Relaxed structures: BaCa3Rh6Cu2

A uniaxial stress strained BaCa3Rh6Cu2 along [0001]. Positive strain is tensile. The atoms and the rest of the lattice relaxed, so that the only stress is the imposed one.

BaCa3Rh6Cu2 (R3m), relaxed in HSE12s:
{"group": "R3m", "cell": {"a": 5.406, "c": 25.528}, "sites": [["Ba", "3a", 0, 0, 0.1876], ["Ca", "3a", 0, 0, 0.3141], ["Ca", "3a", 0, 0, 0.6868], ["Ca", "3a", 0, 0, 0.8111], ["Cu", "3a", 0, 0, 0.0002], ["Cu", "3a", 0, 0, 0.4994], ["Rh", "9b", 0.0006, 0.5003, 0.252], ["Rh", "9b", 0.1676, 0.3352, 0.0815]]}

BaCa3Rh6Cu2 (R3m), -1.2% uniaxial strain along [0001], relaxed in r2SCAN:
{"group": "R3m", "cell": {"a": 5.419, "c": 25.222}, "sites": [["Ba", "3a", 0, 0, 0.8125], ["Ca", "3a", 0, 0, 0.1884], ["Ca", "3a", 0, 0, 0.3127], ["Ca", "3a", 0, 0, 0.6864], ["Cu", "3a", 0, 0, 0.5006], ["Cu", "3a", 0, 0, 0.9999], ["Rh", "9b", 0.0027, 0.5013, 0.2522], ["Rh", "9b", 0.1674, 0.3348, 0.0809]]}

BaCa3Rh6Cu2 (R3m), -1.2% uniaxial strain along [0001], relaxed in PBEsol:
{"group": "R3m", "cell": {"a": 5.366, "c": 25.087}, "sites": [["Ba", "3a", 0, 0, 0.8123], ["Ca", "3a", 0, 0, 0.1884], ["Ca", "3a", 0, 0, 0.3125], ["Ca", "3a", 0, 0, 0.6868], ["Cu", "3a", 0, 0, 0.5006], ["Cu", "3a", 0, 0, 0.9999], ["Rh", "9b", 0.0022, 0.5011, 0.2519], ["Rh", "9b", 0.1673, 0.3346, 0.0812]]}

BaCa3Rh6Cu2 (R3m), -1.2% uniaxial strain along [0001], relaxed in HSE12s:
{"group": "R3m", "cell": {"a": 5.423, "c": 25.219}, "sites": [["Ba", "3a", 0, 0, 0.8127], ["Ca", "3a", 0, 0, 0.1883], ["Ca", "3a", 0, 0, 0.3133], ["Ca", "3a", 0, 0, 0.6858], ["Cu", "3a", 0, 0, 0.5005], ["Cu", "3a", 0, 0, 0.9998], ["Rh", "9b", 0.0022, 0.5011, 0.2518], ["Rh", "9b", 0.167, 0.334, 0.0814]]}

BaCa3Rh6Cu2 (R3m), -1.2% uniaxial strain along [0001], relaxed in HSE06:
{"group": "R3m", "cell": {"a": 5.423, "c": 25.249}, "sites": [["Ba", "3a", 0, 0, 0.1873], ["Ca", "3a", 0, 0, 0.314], ["Ca", "3a", 0, 0, 0.6869], ["Ca", "3a", 0, 0, 0.8116], ["Cu", "3a", 0, 0, 0.0001], ["Cu", "3a", 0, 0, 0.4995], ["Rh", "9b", 0.001, 0.5005, 0.252], ["Rh", "9b", 0.1678, 0.3357, 0.0815]]}

BaCa3Rh6Cu2 (R3m), -2.4% uniaxial strain along [0001], relaxed in r2SCAN:
{"group": "R3m", "cell": {"a": 5.437, "c": 24.916}, "sites": [["Ba", "3a", 0, 0, 0.1873], ["Ca", "3a", 0, 0, 0.3136], ["Ca", "3a", 0, 0, 0.6872], ["Ca", "3a", 0, 0, 0.812], ["Cu", "3a", 0, 0, 0.0001], ["Cu", "3a", 0, 0, 0.4995], ["Rh", "9b", 0.0016, 0.5008, 0.2523], ["Rh", "9b", 0.1682, 0.3363, 0.0812]]}

BaCa3Rh6Cu2 (R3m), -2.4% uniaxial strain along [0001], relaxed in PBEsol:
{"group": "R3m", "cell": {"a": 5.383, "c": 24.782}, "sites": [["Ba", "3a", 0, 0, 0.1875], ["Ca", "3a", 0, 0, 0.3133], ["Ca", "3a", 0, 0, 0.6874], ["Ca", "3a", 0, 0, 0.812], ["Cu", "3a", 0, 0, 0], ["Cu", "3a", 0, 0, 0.4995], ["Rh", "9b", 0.0014, 0.5007, 0.252], ["Rh", "9b", 0.1679, 0.3358, 0.0814]]}

BaCa3Rh6Cu2 (R3m), -2.4% uniaxial strain along [0001], relaxed in HSE12s:
{"group": "R3m", "cell": {"a": 5.44, "c": 24.912}, "sites": [["Ba", "3a", 0, 0, 0.813], ["Ca", "3a", 0, 0, 0.1878], ["Ca", "3a", 0, 0, 0.3135], ["Ca", "3a", 0, 0, 0.6857], ["Cu", "3a", 0, 0, 0.5004], ["Cu", "3a", 0, 0, 0.9999], ["Rh", "9b", 0.0025, 0.5013, 0.2517], ["Rh", "9b", 0.167, 0.3341, 0.0815]]}

BaCa3Rh6Cu2 (R3m), -2.4% uniaxial strain along [0001], relaxed in HSE06:
{"group": "R3m", "cell": {"a": 5.441, "c": 24.942}, "sites": [["Ba", "3a", 0, 0, 0.187], ["Ca", "3a", 0, 0, 0.3141], ["Ca", "3a", 0, 0, 0.6868], ["Ca", "3a", 0, 0, 0.8121], ["Cu", "3a", 0, 0, 0.0001], ["Cu", "3a", 0, 0, 0.4996], ["Rh", "9b", 0.0011, 0.5006, 0.2519], ["Rh", "9b", 0.168, 0.336, 0.0815]]}

BaCa3Rh6Cu2 (R3m), -3.6% uniaxial strain along [0001], relaxed in r2SCAN:
{"group": "R3m", "cell": {"a": 5.456, "c": 24.609}, "sites": [["Ba", "3a", 0, 0, 0.1871], ["Ca", "3a", 0, 0, 0.3137], ["Ca", "3a", 0, 0, 0.6871], ["Ca", "3a", 0, 0, 0.8124], ["Cu", "3a", 0, 0, 0], ["Cu", "3a", 0, 0, 0.4995], ["Rh", "9b", 0.0017, 0.5009, 0.2522], ["Rh", "9b", 0.1684, 0.3367, 0.0812]]}

BaCa3Rh6Cu2 (R3m), -3.6% uniaxial strain along [0001], relaxed in PBEsol:
{"group": "R3m", "cell": {"a": 5.402, "c": 24.477}, "sites": [["Ba", "3a", 0, 0, 0.8127], ["Ca", "3a", 0, 0, 0.1877], ["Ca", "3a", 0, 0, 0.3127], ["Ca", "3a", 0, 0, 0.6867], ["Cu", "3a", 0, 0, 0.5004], ["Cu", "3a", 0, 0, 0], ["Rh", "9b", 0.0029, 0.5014, 0.2519], ["Rh", "9b", 0.1674, 0.3348, 0.0814]]}

BaCa3Rh6Cu2 (R3m), -3.6% uniaxial strain along [0001], relaxed in HSE12s:
{"group": "R3m", "cell": {"a": 5.46, "c": 24.606}, "sites": [["Ba", "3a", 0, 0, 0.8133], ["Ca", "3a", 0, 0, 0.1873], ["Ca", "3a", 0, 0, 0.3137], ["Ca", "3a", 0, 0, 0.6856], ["Cu", "3a", 0, 0, 0.5004], ["Cu", "3a", 0, 0, 0.9999], ["Rh", "9b", 0.0029, 0.5014, 0.2517], ["Rh", "9b", 0.1671, 0.3341, 0.0816]]}

BaCa3Rh6Cu2 (R3m), -3.6% uniaxial strain along [0001], relaxed in HSE06:
{"group": "R3m", "cell": {"a": 5.46, "c": 24.636}, "sites": [["Ba", "3a", 0, 0, 0.8133], ["Ca", "3a", 0, 0, 0.1874], ["Ca", "3a", 0, 0, 0.3134], ["Ca", "3a", 0, 0, 0.6859], ["Cu", "3a", 0, 0, 0.5003], ["Cu", "3a", 0, 0, 0.9999], ["Rh", "9b", 0.0031, 0.5015, 0.2518], ["Rh", "9b", 0.1673, 0.3345, 0.0815]]}

BaCa3Rh6Cu2 (R3m), -3.6% uniaxial strain along [0001], other dimensions held, relaxed in r2SCAN:
{"group": "R3m", "cell": {"a": 5.402, "c": 24.609}, "sites": [["Ba", "3a", 0, 0, 0.8127], ["Ca", "3a", 0, 0, 0.1878], ["Ca", "3a", 0, 0, 0.3127], ["Ca", "3a", 0, 0, 0.6865], ["Cu", "3a", 0, 0, 0.5005], ["Cu", "3a", 0, 0, 0], ["Rh", "9b", 0.003, 0.5015, 0.2521], ["Rh", "9b", 0.1675, 0.3349, 0.0812]]}

BaCa3Rh6Cu2 (R3m), -3.6% uniaxial strain along [0001], other dimensions held, relaxed in PBEsol:
{"group": "R3m", "cell": {"a": 5.35, "c": 24.477}, "sites": [["Ba", "3a", 0, 0, 0.8125], ["Ca", "3a", 0, 0, 0.1879], ["Ca", "3a", 0, 0, 0.3125], ["Ca", "3a", 0, 0, 0.6868], ["Cu", "3a", 0, 0, 0.5004], ["Cu", "3a", 0, 0, 0], ["Rh", "9b", 0.0025, 0.5013, 0.2518], ["Rh", "9b", 0.1673, 0.3347, 0.0814]]}

BaCa3Rh6Cu2 (R3m), -3.6% uniaxial strain along [0001], other dimensions held, relaxed in HSE12s:
{"group": "R3m", "cell": {"a": 5.406, "c": 24.606}, "sites": [["Ba", "3a", 0, 0, 0.1869], ["Ca", "3a", 0, 0, 0.3141], ["Ca", "3a", 0, 0, 0.6866], ["Ca", "3a", 0, 0, 0.8124], ["Cu", "3a", 0, 0, 0.0001], ["Cu", "3a", 0, 0, 0.4996], ["Rh", "9b", 0.0008, 0.5004, 0.2518], ["Rh", "9b", 0.1679, 0.3358, 0.0816]]}

BaCa3Rh6Cu2 (R3m), -3.6% uniaxial strain along [0001], other dimensions held, relaxed in HSE06:
{"group": "R3m", "cell": {"a": 5.407, "c": 24.636}, "sites": [["Ba", "3a", 0, 0, 0.1869], ["Ca", "3a", 0, 0, 0.3139], ["Ca", "3a", 0, 0, 0.6868], ["Ca", "3a", 0, 0, 0.8123], ["Cu", "3a", 0, 0, 0.0001], ["Cu", "3a", 0, 0, 0.4996], ["Rh", "9b", 0.0011, 0.5006, 0.2519], ["Rh", "9b", 0.168, 0.336, 0.0816]]}
